Relaxed surfaces of Rb3Ga2As2 (R-3m)

Miller indices refer to the conventional cell with roughly a = 4.2 Å, c = 52.8 Å. A slab's termination, or an adsorbate's site, needn't be the most stable one. Unless it was free, the lattice is the bulk crystal's, which may come from another functional.

A (0001) slab (4 As, 4 Ga and 6 Rb atoms), relaxed in r2SCAN+rVV10:
14
Lattice="4.1237 0 0 0 7.1424 0 0 0 34.0113" pbc="T T F"
Rb 0 0.137 8.238
Rb 0 2.387 12.585
Rb 2.062 5.944 12.616
As 0 0 14.929
As 2.062 3.567 14.926
Ga 2.062 1.188 15.765
Ga 0 4.759 15.766
Ga 2.062 1.192 18.246
Ga 0 4.764 18.245
As 0 2.381 19.082
As 2.062 5.956 19.085
Rb 2.062 3.579 21.395
Rb 0 7.136 21.427
Rb 0 2.243 25.773

A (0001) slab (2 As, 2 Ga and 3 Rb atoms), relaxed in r2SCAN+rVV10 with the first 3 atoms held:
7
Lattice="4.1237 0 0 -2.0618 3.5712 0 0 0 29.3839" pbc="T T F"
Ga 0 2.381 13.622
As 0 0 14.45
Rb 2.062 1.19 16.806
Rb 0 0 7.994
As 2.062 1.19 10.29
Ga 0 2.381 11.142
Rb 0 0 21.489

A (0 1 -1 11) slab (16 As, 16 Ga and 24 Rb atoms), relaxed in r2SCAN+rVV10 with the first 18 atoms held:
56
Lattice="4.1237 0 0 0 44.6982 0 0 0 27.4761" pbc="T T F"
As 2.062 5.326 12.042
As 0 27.675 12.042
As 2.062 10.079 12.54
As 0 32.428 12.54
Ga 0 8.71 13.02
Rb 0 12.686 12.956
Ga 2.062 31.06 13.02
Rb 2.062 35.035 12.956
Rb 0 17.831 13.738
Rb 2.062 40.18 13.738
Rb 2.062 0.627 14.52
Ga 2.062 4.602 14.456
Rb 0 22.976 14.52
Ga 0 26.951 14.456
As 0 3.234 14.936
As 2.062 25.583 14.936
As 0 7.986 15.434
As 2.062 30.335 15.434
Rb 0 23.582 6.727
Rb 0 28.139 8.505
Rb 2.062 5.784 8.578
Rb 2.062 15.53 8.925
Rb 0 37.901 9.006
As 0 8.072 9.533
Ga 2.062 11.772 9.516
As 2.062 30.427 9.547
Ga 0 34.123 9.523
As 0 13.096 9.566
As 2.062 35.445 9.567
Rb 0 42.937 9.943
Rb 2.062 20.465 10.02
Ga 2.062 9.385 10.092
Ga 0 31.733 10.101
Rb 2.062 25.14 11.503
Rb 0 2.795 11.57
Ga 0 6.672 11.649
Ga 2.062 29.01 11.642
Ga 2.062 6.64 15.827
Ga 0 29 15.834
Rb 2.062 10.517 15.906
Rb 0 32.87 15.973
Ga 0 3.927 17.384
Ga 2.062 26.277 17.376
Rb 2.062 15.074 17.533
Rb 0 37.546 17.456
As 2.062 0.216 17.91
As 2.062 5.24 17.943
As 0 22.565 17.909
As 0 27.584 17.929
Ga 0 1.54 17.96
Ga 2.062 23.888 17.953
Rb 2.062 20.109 18.47
Rb 0 42.48 18.551
Rb 0 7.528 18.898
Rb 2.062 29.872 18.971
Rb 2.062 34.428 20.749

A (0 1 -1 17) slab (10 As, 10 Ga and 15 Rb atoms), relaxed in r2SCAN+rVV10 with the first 14 atoms held:
35
Lattice="4.1237 0 0 2.0618 27.1578 0 0 0 28.8504" pbc="T T F"
Rb 4.124 3.803 12.713
As 4.124 13.46 12.793
Ga 2.062 12.021 12.971
Rb 4.124 23.44 13.234
Ga 4.124 7.7 13.498
As 2.062 6.261 13.675
Rb 2.062 15.918 13.756
Rb 2.062 1.142 15.095
As 2.062 10.799 15.175
Ga 4.124 9.36 15.352
Rb 2.062 20.778 15.616
Ga 2.062 5.039 15.88
As 4.124 3.6 16.057
Rb 4.124 13.257 16.137
Rb 4.124 10.173 7.985
As 2.062 12.184 9.407
Ga 4.124 13.339 10.249
Ga 4.124 15.79 10.198
Rb 2.063 27.034 10.191
Rb 2.062 6.558 10.293
Rb 4.124 19.578 10.353
As 2.062 17.071 10.548
As 4.124 8.955 11.233
Ga 2.062 10.37 11.175
As 4.125 8.081 17.582
Ga 2.063 6.683 17.679
As 2.062 0 18.296
Rb 2.062 24.652 18.526
Ga 4.124 1.283 18.649
Ga 4.124 3.735 18.609
Rb 2.065 10.46 18.553
Rb 4.063 17.354 18.716
As 2.062 4.89 19.456
Rb 4.124 6.951 20.868
Rb 1.929 13.742 21.679

A (01-18) slab (8 As, 8 Ga and 12 Rb atoms), relaxed in r2SCAN+rVV10 with the first 14 atoms held:
28
Lattice="4.1237 0 0 0 20.4624 0 0 0 26.5405" pbc="T T F"
Ga 2.062 4.403 11.111
As 0 7.892 11.6
Rb 2.062 10.531 11.643
Rb 2.062 0.477 11.736
Rb 2.062 15.735 11.69
As 0 3.116 11.779
Ga 2.062 6.605 12.269
Ga 0 2.741 14.272
As 2.062 6.23 14.761
Rb 0 8.869 14.804
As 2.062 1.454 14.94
Rb 0 14.073 14.851
Rb 0 19.277 14.897
Ga 0 4.943 15.43
Rb 0 12.857 7.382
Rb 0 18.174 7.775
Rb 0 3.037 8.244
As 2.062 10.481 8.23
Ga 0 9.165 8.366
As 2.062 5.503 8.859
Ga 0 6.877 9.268
Ga 2.062 2.469 17.273
As 0 3.842 17.681
Ga 2.062 0.181 18.174
Rb 2.062 6.309 18.297
As 0 19.327 18.31
Rb 2.062 11.634 18.765
Rb 2.062 16.952 19.159
